Relaxed surfaces of Nb2Co4P3 (P-62m)

Miller indices refer to the conventional cell with roughly a = 11.9 Å, c = 3.6 Å. A slab's termination, or an adsorbate's site, needn't be the most stable one. Unless it was free, the lattice is the bulk crystal's, which may come from another functional.

A (21-31) slab (48 Co, 24 Nb and 36 P atoms, net moment 15.7 μB), relaxed in RPBE with the first 47 atoms held:
108
Lattice="12.5069 0 0 -3.628 13.5154 0 0 0 23.1615" pbc="T T F"
P 0.049 1.031 10.051
P 6.128 1.092 10.068
Nb 7.219 3.457 10.128
Co 9.273 5.306 10.238
Co -1.816 10.524 10.251
P 5.656 12.878 10.269
P 1.099 6.035 10.387
Nb 8.879 8.214 10.43
Nb -0.443 3.731 10.455
P 7.178 6.041 10.45
P -0.566 12.557 10.525
Co 10.416 1.319 10.654
P 8.599 10.944 10.725
Co -1.041 6.578 10.777
Nb 2.585 1.741 10.924
P 4.102 4.062 10.851
Co -2.646 12.816 11.13
Nb 3.635 6.769 11.24
Co 1.052 8.054 11.185
P 5.163 9.079 11.173
Co 2.1 4.451 11.316
P -1.122 8.771 11.443
Co 3.082 9.629 11.535
Co 1.469 13.349 11.528
Nb 0.591 10.727 11.599
Co 5.31 2.406 11.76
Co 4.963 11.394 11.784
Co 5.772 4.953 11.916
Co 9.273 3.239 11.968
Co 6.36 7.475 12.042
Co 7.197 9.926 12.13
Nb 7.829 0.688 12.203
Co 0.002 1.46 12.178
Nb 7.37 12.686 12.222
P 10.583 5.233 12.251
P 2.871 11.786 12.282
P 1.099 3.256 12.711
P 7.178 3.318 12.729
Nb 8.269 5.682 12.788
P 10.335 1.588 12.93
Co 10.324 7.532 12.899
Co -0.765 12.749 12.911
P 2.15 8.261 13.047
Nb 0.607 5.956 13.115
P 8.228 8.267 13.111
Nb -2.578 10.44 13.09
P 4.113 1.267 13.185
P 7.937 12.57 7.351
P 0.071 3.807 7.645
P -1.534 10.457 7.894
Co 9.749 8.495 7.965
P 7.525 8.776 8.023
Nb 11.152 1.521 8.07
Co 5.805 12.666 8.07
P 3.139 1.705 8.183
Co 10.543 4.313 8.243
Nb 7.993 6.341 8.17
Co 0.039 5.816 8.54
Co 8.773 10.713 8.476
Nb -2.138 12.922 8.478
Co 1.096 2.158 8.565
P 10.455 6.505 8.565
P 4.126 6.859 8.552
Nb 2.508 4.455 8.825
Co 2.062 7.372 8.965
Nb -0.378 8.465 8.993
Co 0.334 11.18 8.966
Co 4.314 0.152 9.163
Co 4.743 2.698 9.29
Co 3.99 9.051 9.292
Co 8.2 0.967 9.395
P 9.443 2.908 9.403
Co 5.297 5.245 9.394
Co 6.106 7.728 9.45
P 1.895 9.617 9.428
Nb 6.256 10.494 9.429
Co 7.828 12.726 9.612
Nb 3.129 11.932 9.74
Co 11.462 3.513 13.268
Nb 3.653 3.949 13.443
Co 0.019 8.792 13.375
P -2.781 13.182 13.494
Co 2.016 1.588 13.73
P 5.058 6.223 13.693
Nb 4.789 9.058 13.674
Co 2.184 10.31 13.803
Co 2.9 6.382 13.937
Co 6.132 2.025 14.078
P 6.141 11.293 14.063
Co 4.091 11.984 14.077
P 0.011 11.034 14.212
Nb 1.714 12.91 14.248
Co 9.641 0.141 14.388
Co 6.448 4.589 14.369
Co 6.791 7.221 14.523
Nb 8.968 3.004 14.617
Co 10.531 5.472 14.555
Co 7.453 9.638 14.616
Co 8.202 12.085 14.651
Nb 11.923 1.272 14.823
Co 1.049 3.996 14.782
P -0.939 7.448 14.879
P 7.529 0.582 14.972
Co -1.324 9.644 15.24
P 8.268 5.467 15.419
Nb 9.166 7.83 15.392
P 11.363 3.62 15.562
P 9.216 10.414 15.748

A (21-31) slab (48 Co, 24 Nb and 36 P atoms, net moment 15.3 μB), relaxed in RPBE with the first 67 atoms held:
108
Lattice="12.5069 0 0 -3.628 13.5154 0 0 0 23.1615" pbc="T T F"
P 7.937 12.57 6.101
P 0.071 3.807 6.395
P -1.534 10.457 6.644
Co 9.749 8.495 6.715
Nb 11.152 1.521 6.82
P 7.525 8.776 6.773
Co 5.805 12.666 6.82
P 3.139 1.705 6.933
Nb 7.993 6.341 6.92
Co 10.543 4.313 6.993
Co 8.773 10.713 7.226
Nb -2.138 12.922 7.228
Co 1.096 2.158 7.315
Co 0.039 5.816 7.29
P 10.455 6.505 7.315
P 4.126 6.859 7.302
Nb 2.508 4.455 7.575
Co 2.062 7.372 7.715
Nb -0.378 8.465 7.743
Co 0.334 11.18 7.716
Co 4.314 0.152 7.913
Co 4.743 2.698 8.04
Co 3.99 9.051 8.042
Co 8.2 0.967 8.145
Co 5.297 5.245 8.144
P 9.443 2.908 8.153
Co 6.106 7.728 8.2
P 1.895 9.617 8.178
Nb 6.256 10.494 8.179
Co 7.828 12.726 8.362
Nb 3.129 11.932 8.49
P 0.049 1.031 8.801
P 6.128 1.092 8.818
Nb 7.219 3.457 8.878
Co 9.273 5.306 8.988
Co -1.816 10.524 9.001
P 5.656 12.878 9.019
P 1.099 6.035 9.137
Nb -0.443 3.731 9.205
P 7.178 6.041 9.2
Nb 8.879 8.214 9.18
P -0.566 12.557 9.275
Co 10.416 1.319 9.404
Co -1.041 6.578 9.527
P 8.599 10.944 9.475
P 4.102 4.062 9.601
Nb 2.585 1.741 9.674
Co 1.052 8.054 9.935
P 5.163 9.079 9.923
Co -2.646 12.816 9.88
Nb 3.635 6.769 9.99
Co 2.1 4.451 10.066
P -1.122 8.771 10.193
Co 3.082 9.629 10.285
Nb 0.591 10.727 10.349
Co 1.469 13.349 10.278
Co 5.31 2.406 10.51
Co 4.963 11.394 10.534
Co 9.273 3.239 10.718
Co 5.772 4.953 10.666
Co 6.36 7.475 10.792
Co 0.002 1.46 10.928
Co 7.197 9.926 10.88
Nb 7.829 0.688 10.953
P 10.583 5.233 11.001
P 2.871 11.786 11.032
Nb 7.37 12.686 10.972
P 7.174 3.331 11.445
P 1.107 3.292 11.536
P 10.338 1.594 11.614
Nb 8.252 5.707 11.582
Co -0.715 12.794 11.583
Co 10.318 7.549 11.655
Nb 0.489 6.068 11.81
P 2.196 8.21 11.93
P 8.201 8.258 11.851
Nb -2.546 10.481 11.856
Co 11.465 3.519 12.018
P 4.148 1.278 12.063
Co 0.036 8.797 12.127
Nb 3.681 3.913 12.202
P -2.754 13.185 12.225
P 5.039 6.207 12.447
Nb 4.782 9.064 12.425
Co 2.021 1.587 12.476
Co 2.197 10.306 12.553
Co 2.868 6.269 12.708
Co 6.174 2.034 12.827
P 6.152 11.297 12.813
Co 4.108 11.978 12.823
P 0.024 11.052 12.951
Nb 1.735 12.898 13.018
Co 9.658 0.164 13.113
Co 6.449 4.584 13.121
Co 10.529 5.483 13.299
Co 6.754 7.231 13.281
Nb 8.973 3.009 13.35
Co 7.456 9.641 13.362
Co 8.216 12.097 13.391
Nb 11.925 1.278 13.544
Co 1.063 4.164 13.521
P -0.955 7.473 13.642
P 7.55 0.579 13.716
Co -1.329 9.668 13.974
Nb 9.147 7.829 14.138
P 8.264 5.462 14.191
P 11.363 3.623 14.306
P 9.209 10.414 14.499

A (21-31) slab (48 Co, 24 Nb and 36 P atoms, net moment 15.2 μB), relaxed in RPBE with the first 61 atoms held:
108
Lattice="12.5069 0 0 -3.628 13.5154 0 0 0 23.1615" pbc="T T F"
P 9.216 10.414 6.163
P 11.363 3.62 6.349
P 8.268 5.467 6.492
Nb 9.166 7.83 6.519
Co -1.324 9.644 6.671
P 7.529 0.582 6.94
P -0.939 7.448 7.033
Nb 11.923 1.272 7.089
Co 1.049 3.996 7.13
Nb 8.968 3.004 7.294
Co 7.453 9.638 7.296
Co 8.202 12.085 7.26
Co 10.531 5.472 7.356
Co 6.791 7.221 7.389
Co 9.641 0.141 7.524
Co 6.448 4.589 7.543
P 0.011 11.034 7.7
Nb 1.714 12.91 7.663
Co 6.132 2.025 7.833
P 6.141 11.293 7.849
Co 4.091 11.984 7.835
Co 2.9 6.382 7.975
Co 2.184 10.31 8.108
Co 2.016 1.588 8.181
P 5.058 6.223 8.219
Nb 4.789 9.058 8.237
P -2.781 13.182 8.417
Nb 3.653 3.949 8.469
Co 0.019 8.792 8.537
Co 11.462 3.513 8.644
P 4.113 1.267 8.726
Nb 0.607 5.956 8.796
P 8.228 8.267 8.801
Nb -2.578 10.44 8.821
P 2.15 8.261 8.864
P 10.335 1.588 8.982
Co 10.324 7.532 9.013
Co -0.765 12.749 9
Nb 8.269 5.682 9.123
P 1.099 3.256 9.2
P 7.178 3.318 9.183
P 2.871 11.786 9.63
Nb 7.829 0.688 9.708
Co 0.002 1.46 9.733
P 10.583 5.233 9.661
Nb 7.37 12.686 9.69
Co 7.197 9.926 9.782
Co 9.273 3.239 9.944
Co 6.36 7.475 9.869
Co 5.772 4.953 9.996
Co 4.963 11.394 10.127
Co 5.31 2.406 10.151
Nb 0.591 10.727 10.312
Co 3.082 9.629 10.377
Co 1.469 13.349 10.384
P -1.122 8.771 10.468
Co 2.1 4.451 10.595
Nb 3.635 6.769 10.671
Co 1.052 8.054 10.726
P 5.163 9.079 10.738
Co -2.646 12.816 10.782
Nb 2.642 1.711 10.991
P 4.142 4.036 11.106
Co 10.398 1.284 11.218
Co -1.088 6.606 11.2
P 8.561 10.924 11.209
P -0.542 12.581 11.347
P 7.122 6.02 11.44
Nb -0.497 3.76 11.469
P 1.055 6.044 11.526
Nb 8.83 8.156 11.488
Co 9.301 5.29 11.662
Co -1.879 10.476 11.675
P 5.623 12.848 11.668
P 0.095 1.051 11.824
Nb 7.125 3.461 11.775
P 6.139 1.061 12.031
Nb 3.114 11.929 12.173
Co 7.828 12.74 12.29
P 9.417 2.945 12.43
Co 8.246 0.999 12.533
Co 5.274 5.247 12.548
Co 6.076 7.722 12.455
P 1.877 9.622 12.482
Nb 6.244 10.486 12.485
Co 3.971 9.053 12.623
Co 4.723 2.671 12.664
Co 4.291 0.138 12.776
Co 2.041 7.373 12.947
Nb -0.39 8.47 12.931
Co 0.292 11.181 12.93
Nb 2.485 4.471 13.072
Co 1.087 2.174 13.337
Co 0.021 5.821 13.39
P 10.435 6.504 13.376
P 4.1 6.869 13.368
Nb -2.134 12.929 13.417
Co 8.746 10.735 13.472
Co 10.525 4.299 13.665
Nb 7.967 6.333 13.714
Nb 11.12 1.529 13.784
P 3.108 1.684 13.765
Co 9.728 8.505 13.936
P 7.502 8.767 13.889
Co 5.835 12.708 13.869
P -1.557 10.463 14.018
P 0.056 3.807 14.264
P 7.962 12.608 14.564

A (21-31) slab with H added as an adsorbate (48 Co, 1 H, 24 Nb and 36 P atoms, net moment 15.4 μB), relaxed in RPBE with the first 61 atoms held:
109
Lattice="12.5069 0 0 -3.628 13.5154 0 0 0 23.1615" pbc="T T F"
P 9.216 10.414 6.163
P 11.363 3.62 6.349
P 8.268 5.467 6.492
Nb 9.166 7.83 6.519
Co -1.324 9.644 6.671
P 7.529 0.582 6.94
P -0.939 7.448 7.033
Nb 11.923 1.272 7.089
Co 1.049 3.996 7.13
Nb 8.968 3.004 7.294
Co 7.453 9.638 7.296
Co 8.202 12.085 7.26
Co 10.531 5.472 7.356
Co 6.791 7.221 7.389
Co 9.641 0.141 7.524
Co 6.448 4.589 7.543
P 0.011 11.034 7.7
Nb 1.714 12.91 7.663
Co 6.132 2.025 7.833
P 6.141 11.293 7.849
Co 4.091 11.984 7.835
Co 2.9 6.382 7.975
Co 2.184 10.31 8.108
Co 2.016 1.588 8.181
P 5.058 6.223 8.219
Nb 4.789 9.058 8.237
P -2.781 13.182 8.417
Nb 3.653 3.949 8.469
Co 0.019 8.792 8.537
Co 11.462 3.513 8.644
P 4.113 1.267 8.726
Nb 0.607 5.956 8.796
P 8.228 8.267 8.801
Nb -2.578 10.44 8.821
P 2.15 8.261 8.864
P 10.335 1.588 8.982
Co 10.324 7.532 9.013
Co -0.765 12.749 9
Nb 8.269 5.682 9.123
P 1.099 3.256 9.2
P 7.178 3.318 9.183
P 2.871 11.786 9.63
Nb 7.829 0.688 9.708
Co 0.002 1.46 9.733
P 10.583 5.233 9.661
Nb 7.37 12.686 9.69
Co 7.197 9.926 9.782
Co 9.273 3.239 9.944
Co 6.36 7.475 9.869
Co 5.772 4.953 9.996
Co 4.963 11.394 10.127
Co 5.31 2.406 10.151
Nb 0.591 10.727 10.312
Co 3.082 9.629 10.377
Co 1.469 13.349 10.384
P -1.122 8.771 10.468
Co 2.1 4.451 10.595
Nb 3.635 6.769 10.671
Co 1.052 8.054 10.726
P 5.163 9.079 10.738
Co -2.646 12.816 10.782
Nb 2.644 1.688 10.994
P 4.14 4.034 11.102
Co 10.397 1.281 11.215
Co -1.09 6.606 11.2
P 8.565 10.922 11.212
P 7.119 6.024 11.439
P -0.537 12.581 11.358
Nb -0.503 3.758 11.469
P 1.049 6.04 11.523
Nb 8.83 8.154 11.489
Co 9.301 5.295 11.66
Co -1.864 10.488 11.69
P 5.608 12.843 11.668
P 0.09 1.048 11.822
Nb 7.131 3.472 11.773
P 6.147 1.081 12.002
Nb 3.061 11.931 12.193
Co 7.822 12.738 12.288
P 9.418 2.944 12.423
Co 8.248 1.004 12.532
Co 5.267 5.245 12.546
Co 6.07 7.72 12.452
P 1.87 9.584 12.456
Nb 6.233 10.488 12.487
Co 3.966 9.043 12.622
Co 4.731 2.668 12.656
Co 4.319 0.128 12.806
Co 2.039 7.356 12.946
Nb -0.398 8.468 12.935
Co 0.318 11.165 12.977
Nb 2.485 4.465 13.068
Co 1.085 2.165 13.338
Co 0.015 5.809 13.388
P 10.434 6.506 13.383
P 4.098 6.865 13.372
Nb -2.157 12.928 13.421
Co 8.734 10.732 13.474
H 1.441 12.31 13.581
Co 10.505 4.3 13.672
Nb 7.967 6.326 13.714
Nb 11.116 1.529 13.782
P 3.113 1.706 13.751
Co 9.712 8.5 13.937
P 7.491 8.762 13.886
Co 5.826 12.704 13.869
P -1.576 10.451 14.022
P 0.04 3.797 14.26
P 7.952 12.609 14.562

A (21-31) slab with H added as an adsorbate (48 Co, 1 H, 24 Nb and 36 P atoms, net moment 15.5 μB), relaxed in RPBE with the first 61 atoms held:
109
Lattice="12.5069 0 0 -3.628 13.5154 0 0 0 23.1615" pbc="T T F"
P 9.216 10.414 6.163
P 11.363 3.62 6.349
P 8.268 5.467 6.492
Nb 9.166 7.83 6.519
Co -1.324 9.644 6.671
P 7.529 0.582 6.94
P -0.939 7.448 7.033
Nb 11.923 1.272 7.089
Co 1.049 3.996 7.13
Nb 8.968 3.004 7.294
Co 7.453 9.638 7.296
Co 8.202 12.085 7.26
Co 10.531 5.472 7.356
Co 6.791 7.221 7.389
Co 9.641 0.141 7.524
Co 6.448 4.589 7.543
P 0.011 11.034 7.7
Nb 1.714 12.91 7.663
Co 6.132 2.025 7.833
P 6.141 11.293 7.849
Co 4.091 11.984 7.835
Co 2.9 6.382 7.975
Co 2.184 10.31 8.108
Co 2.016 1.588 8.181
P 5.058 6.223 8.219
Nb 4.789 9.058 8.237
P -2.781 13.182 8.417
Nb 3.653 3.949 8.469
Co 0.019 8.792 8.537
Co 11.462 3.513 8.644
P 4.113 1.267 8.726
Nb 0.607 5.956 8.796
P 8.228 8.267 8.801
Nb -2.578 10.44 8.821
P 2.15 8.261 8.864
P 10.335 1.588 8.982
Co 10.324 7.532 9.013
Co -0.765 12.749 9
Nb 8.269 5.682 9.123
P 1.099 3.256 9.2
P 7.178 3.318 9.183
P 2.871 11.786 9.63
Nb 7.829 0.688 9.708
Co 0.002 1.46 9.733
P 10.583 5.233 9.661
Nb 7.37 12.686 9.69
Co 7.197 9.926 9.782
Co 9.273 3.239 9.944
Co 6.36 7.475 9.869
Co 5.772 4.953 9.996
Co 4.963 11.394 10.127
Co 5.31 2.406 10.151
Nb 0.591 10.727 10.312
Co 3.082 9.629 10.377
Co 1.469 13.349 10.384
P -1.122 8.771 10.468
Co 2.1 4.451 10.595
Nb 3.635 6.769 10.671
Co 1.052 8.054 10.726
P 5.163 9.079 10.738
Co -2.646 12.816 10.782
Nb 2.644 1.711 10.987
P 4.142 4.037 11.107
Co 10.403 1.288 11.219
Co -1.092 6.602 11.2
P 8.571 10.926 11.196
P -0.543 12.58 11.346
P 7.116 6.024 11.439
Nb -0.497 3.761 11.467
P 1.051 6.042 11.522
Nb 8.819 8.155 11.485
Co 9.296 5.287 11.664
Co -1.879 10.473 11.675
P 5.629 12.86 11.665
P 0.099 1.054 11.825
Nb 7.117 3.462 11.774
P 6.137 1.05 12.023
Nb 3.146 11.892 12.183
Co 7.832 12.74 12.287
P 9.414 2.951 12.424
Co 6.045 7.725 12.434
P 1.834 9.603 12.45
Co 8.244 1.015 12.52
Nb 6.248 10.501 12.474
Co 5.27 5.25 12.551
Co 4.722 2.666 12.662
Co 3.934 9.088 12.675
Co 4.289 0.131 12.776
Co 2.039 7.374 12.939
Nb -0.413 8.461 12.936
Co 0.277 11.176 12.93
Nb 2.483 4.475 13.073
Co 1.092 2.173 13.338
Co 0.017 5.818 13.386
P 10.423 6.496 13.381
P 4.089 6.865 13.38
H 4.426 10.56 13.365
Nb -2.144 12.924 13.419
Co 8.729 10.722 13.459
Co 10.525 4.292 13.665
Nb 7.951 6.327 13.713
Nb 11.113 1.531 13.783
P 3.111 1.675 13.766
Co 9.705 8.497 13.93
P 7.48 8.755 13.879
Co 5.853 12.788 13.886
P -1.566 10.455 14.022
P 0.057 3.806 14.264
P 7.976 12.601 14.559

A (21-31) slab with H added as an adsorbate (48 Co, 1 H, 24 Nb and 36 P atoms, net moment 15.3 μB), relaxed in RPBE with the first 61 atoms held:
109
Lattice="12.5069 0 0 -3.628 13.5154 0 0 0 23.1615" pbc="T T F"
P 9.216 10.414 6.163
P 11.363 3.62 6.349
P 8.268 5.467 6.492
Nb 9.166 7.83 6.519
Co -1.324 9.644 6.671
P 7.529 0.582 6.94
P -0.939 7.448 7.033
Nb 11.923 1.272 7.089
Co 1.049 3.996 7.13
Nb 8.968 3.004 7.294
Co 7.453 9.638 7.296
Co 8.202 12.085 7.26
Co 10.531 5.472 7.356
Co 6.791 7.221 7.389
Co 9.641 0.141 7.524
Co 6.448 4.589 7.543
P 0.011 11.034 7.7
Nb 1.714 12.91 7.663
Co 6.132 2.025 7.833
P 6.141 11.293 7.849
Co 4.091 11.984 7.835
Co 2.9 6.382 7.975
Co 2.184 10.31 8.108
Co 2.016 1.588 8.181
P 5.058 6.223 8.219
Nb 4.789 9.058 8.237
P -2.781 13.182 8.417
Nb 3.653 3.949 8.469
Co 0.019 8.792 8.537
Co 11.462 3.513 8.644
P 4.113 1.267 8.726
Nb 0.607 5.956 8.796
P 8.228 8.267 8.801
Nb -2.578 10.44 8.821
P 2.15 8.261 8.864
P 10.335 1.588 8.982
Co 10.324 7.532 9.013
Co -0.765 12.749 9
Nb 8.269 5.682 9.123
P 1.099 3.256 9.2
P 7.178 3.318 9.183
P 2.871 11.786 9.63
Nb 7.829 0.688 9.708
Co 0.002 1.46 9.733
P 10.583 5.233 9.661
Nb 7.37 12.686 9.69
Co 7.197 9.926 9.782
Co 9.273 3.239 9.944
Co 6.36 7.475 9.869
Co 5.772 4.953 9.996
Co 4.963 11.394 10.127
Co 5.31 2.406 10.151
Nb 0.591 10.727 10.312
Co 3.082 9.629 10.377
Co 1.469 13.349 10.384
P -1.122 8.771 10.468
Co 2.1 4.451 10.595
Nb 3.635 6.769 10.671
Co 1.052 8.054 10.726
P 5.163 9.079 10.738
Co -2.646 12.816 10.782
Nb 2.64 1.708 10.986
P 4.14 4.034 11.105
Co 10.409 1.303 11.219
Co -1.09 6.604 11.201
P 8.554 10.919 11.213
P 7.119 6.019 11.44
P -0.547 12.575 11.353
Nb -0.5 3.762 11.469
P 1.051 6.043 11.522
Nb 8.824 8.154 11.485
P 5.643 12.885 11.61
Co 9.298 5.286 11.665
Co -1.884 10.477 11.674
P 0.09 1.049 11.827
Nb 7.119 3.462 11.775
P 6.133 1.053 12.023
Nb 3.186 11.912 12.214
Co 7.81 12.735 12.288
P 9.413 2.95 12.434
Co 8.242 1.015 12.504
Co 5.269 5.241 12.549
Co 6.072 7.713 12.455
P 1.864 9.613 12.467
Nb 6.219 10.474 12.499
Co 3.956 9.023 12.618
Co 4.715 2.662 12.66
Co 4.284 0.133 12.778
Co 2.031 7.365 12.949
Nb -0.401 8.469 12.933
Co 0.286 11.173 12.938
Nb 2.479 4.47 13.071
Co 1.081 2.169 13.34
Co 0.014 5.815 13.386
P 10.43 6.502 13.378
P 4.086 6.851 13.372
Nb -2.156 12.927 13.416
Co 8.734 10.734 13.481
Co 10.52 4.296 13.672
Nb 7.965 6.323 13.714
H 4.65 11.263 13.688
Nb 11.109 1.519 13.797
P 3.101 1.673 13.766
Co 5.723 12.644 13.804
Co 9.712 8.503 13.937
P 7.492 8.757 13.89
P -1.568 10.463 14.022
P 0.051 3.805 14.264
P 7.876 12.594 14.538

A (21-31) slab with OH added as an adsorbate (48 Co, 1 H, 24 Nb, 1 O and 36 P atoms, net moment 13.1 μB), relaxed in RPBE with the first 61 atoms held:
110
Lattice="12.5069 0 0 -3.628 13.5154 0 0 0 23.1615" pbc="T T F"
P 9.216 10.414 6.163
P 11.363 3.62 6.349
P 8.268 5.467 6.492
Nb 9.166 7.83 6.519
Co -1.324 9.644 6.671
P 7.529 0.582 6.94
P -0.939 7.448 7.033
Nb 11.923 1.272 7.089
Co 1.049 3.996 7.13
Nb 8.968 3.004 7.294
Co 7.453 9.638 7.296
Co 8.202 12.085 7.26
Co 10.531 5.472 7.356
Co 6.791 7.221 7.389
Co 9.641 0.141 7.524
Co 6.448 4.589 7.543
P 0.011 11.034 7.7
Nb 1.714 12.91 7.663
Co 6.132 2.025 7.833
P 6.141 11.293 7.849
Co 4.091 11.984 7.835
Co 2.9 6.382 7.975
Co 2.184 10.31 8.108
Co 2.016 1.588 8.181
P 5.058 6.223 8.219
Nb 4.789 9.058 8.237
P -2.781 13.182 8.417
Nb 3.653 3.949 8.469
Co 0.019 8.792 8.537
Co 11.462 3.513 8.644
P 4.113 1.267 8.726
Nb 0.607 5.956 8.796
P 8.228 8.267 8.801
Nb -2.578 10.44 8.821
P 2.15 8.261 8.864
P 10.335 1.588 8.982
Co 10.324 7.532 9.013
Co -0.765 12.749 9
Nb 8.269 5.682 9.123
P 1.099 3.256 9.2
P 7.178 3.318 9.183
P 2.871 11.786 9.63
Nb 7.829 0.688 9.708
Co 0.002 1.46 9.733
P 10.583 5.233 9.661
Nb 7.37 12.686 9.69
Co 7.197 9.926 9.782
Co 9.273 3.239 9.944
Co 6.36 7.475 9.869
Co 5.772 4.953 9.996
Co 4.963 11.394 10.127
Co 5.31 2.406 10.151
Nb 0.591 10.727 10.312
Co 3.082 9.629 10.377
Co 1.469 13.349 10.384
P -1.122 8.771 10.468
Co 2.1 4.451 10.595
Nb 3.635 6.769 10.671
Co 1.052 8.054 10.726
P 5.163 9.079 10.738
Co -2.646 12.816 10.782
Nb 2.639 1.709 10.987
P 4.141 4.032 11.102
Co 10.398 1.284 11.218
Co -1.09 6.602 11.19
P 8.559 10.93 11.21
P -0.543 12.579 11.349
Nb 8.846 8.201 11.434
Nb -0.504 3.762 11.471
P 1.052 6.044 11.524
P 7.139 6.023 11.473
Co 9.271 5.305 11.681
Co -1.877 10.486 11.677
P 5.622 12.845 11.671
P 0.097 1.052 11.824
Nb 7.115 3.462 11.766
P 6.137 1.058 12.032
Nb 3.118 11.925 12.17
Co 7.829 12.745 12.291
P 9.411 2.945 12.418
Co 8.244 0.999 12.53
Co 5.266 5.246 12.525
Co 6.105 7.694 12.465
P 1.88 9.616 12.48
Nb 6.249 10.48 12.474
Co 3.975 9.037 12.62
Co 4.719 2.667 12.662
Co 4.287 0.134 12.776
Co 2.039 7.367 12.947
Nb -0.392 8.462 12.928
Co 0.293 11.175 12.932
Nb 2.48 4.471 13.07
Co 1.083 2.173 13.341
P 10.395 6.496 13.33
Co 0.002 5.83 13.382
P 4.102 6.866 13.358
Nb -2.135 12.921 13.419
Co 8.743 10.737 13.475
Co 10.523 4.294 13.656
Nb 11.116 1.528 13.781
P 3.106 1.681 13.764
Nb 7.915 6.267 13.918
Co 9.694 8.483 13.868
P 7.499 8.751 13.862
Co 5.844 12.711 13.872
P -1.562 10.441 14.013
P 0.054 3.816 14.255
P 7.971 12.616 14.568
O 7.445 5.392 15.544
H 6.955 4.598 15.802

A (10-10) slab with Co6P6 beyond the crystal's formula (30 Co, 12 Nb and 24 P atoms, net moment 12.3 μB), relaxed in r2SCAN:
66
Lattice="3.575 0 0 0 11.8423 0 0 0 34.9321" pbc="T T F"
P 1.788 6.427 7.619
Co 0 6.013 8.609
P 0 3.874 8.677
Co 1.788 2.677 8.937
P 1.788 9.74 9.265
Co 1.788 7.594 9.436
Co 0 9.148 10.344
P 1.788 1.164 10.539
Nb 1.788 4.822 10.536
P 0 6.994 10.533
Co 0 2.584 10.565
Co 1.788 10.79 11.14
Nb 0 0.672 12.342
Co 1.788 2.656 12.324
Co 0 5.936 12.312
P 0 10.07 12.318
P 0 3.864 12.35
Nb 1.788 8.039 12.362
Co 1.788 10.92 13.694
P 1.788 1.232 14.116
Nb 1.788 4.883 14.141
P 0 6.963 14.12
Co 0 2.617 14.171
Co 0 9.181 14.288
Co 1.788 7.556 15.151
P 1.788 9.803 15.527
Nb 0 0.006 15.766
P 0 3.849 15.937
Co 1.788 2.3 15.995
Co 0 5.99 16.12
Nb 0 8.552 16.892
Co 1.788 4.572 17.298
P 1.788 6.737 17.28
Co 1.788 10.493 17.635
P 1.788 0.816 17.652
Nb 0 2.631 18.04
Co 0 0.069 18.812
Co 1.788 8.221 18.938
P 0 9.77 18.995
Nb 0 5.927 19.166
P 1.788 3.881 19.405
Co 1.788 1.635 19.781
Co 0 3.26 20.644
P 0 1.042 20.812
P 1.788 7.153 20.816
Co 0 8.538 20.761
Nb 1.788 10.804 20.791
Co 1.788 4.999 21.238
Co 0 0.014 22.62
Nb 1.788 2.118 22.571
P 0 4.149 22.614
Nb 0 6.593 22.59
Co 1.788 8.578 22.608
P 0 9.785 22.582
Co 1.788 4.869 23.792
P 0 1.073 24.399
P 1.788 7.085 24.393
Co 0 8.506 24.367
Nb 1.788 10.743 24.396
Co 0 3.227 24.589
Co 1.788 1.673 25.496
P 1.788 3.818 25.668
Co 1.788 8.598 25.995
Co 0 0.092 26.323
P 0 9.795 26.255
P 1.788 0.506 27.313

A (10-10) slab with Co4P6 beyond the crystal's formula (28 Co, 12 Nb and 24 P atoms, net moment 11.6 μB), relaxed in r2SCAN:
64
Lattice="3.575 0 0 0 11.8423 0 0 0 34.9321" pbc="T T F"
P 1.788 6.456 7.605
Co 0 6.035 8.598
P 0 3.941 8.885
P 1.788 9.754 9.266
Co 1.788 7.612 9.431
Co 0 9.157 10.343
P 1.788 1.185 10.531
Co 0 2.563 10.515
Nb 1.788 4.823 10.534
P 0 7.006 10.529
Co 1.788 10.776 11.16
Nb 0 0.692 12.318
Co 1.788 2.678 12.329
P 0 3.858 12.343
Co 0 5.945 12.317
P 0 10.081 12.322
Nb 1.788 8.045 12.362
Co 1.788 10.937 13.706
P 1.788 1.246 14.11
Nb 1.788 4.885 14.144
P 0 6.971 14.123
Co 0 2.613 14.178
Co 0 9.193 14.29
Co 1.788 7.567 15.147
P 1.788 9.815 15.529
Nb 0 0.022 15.768
P 0 3.859 15.936
Co 1.788 2.312 15.996
Co 0 6.002 16.123
Nb 0 8.563 16.891
Co 1.788 4.583 17.299
P 1.788 6.748 17.281
Co 1.788 10.505 17.633
P 1.788 0.827 17.651
Nb 0 2.642 18.041
Co 0 0.081 18.809
Co 1.788 8.233 18.936
P 0 9.78 18.996
Nb 0 5.943 19.165
P 1.788 3.893 19.403
Co 1.788 1.646 19.786
Co 0 3.272 20.642
P 0 1.05 20.809
P 1.788 7.168 20.822
Co 0 8.534 20.754
Nb 1.788 10.806 20.788
Co 1.788 5.016 21.226
Co 0 0.024 22.615
Nb 1.788 2.124 22.57
P 0 4.16 22.61
Nb 0 6.614 22.615
Co 1.788 8.599 22.603
P 0 9.779 22.589
Co 1.788 4.855 23.772
P 0 1.085 24.403
P 1.788 7.106 24.401
Co 0 8.484 24.417
Nb 1.788 10.744 24.399
Co 0 3.236 24.589
Co 1.788 1.691 25.501
P 1.788 3.833 25.666
P 0 9.862 26.048
Co 0 0.114 26.334
P 1.788 0.535 27.327
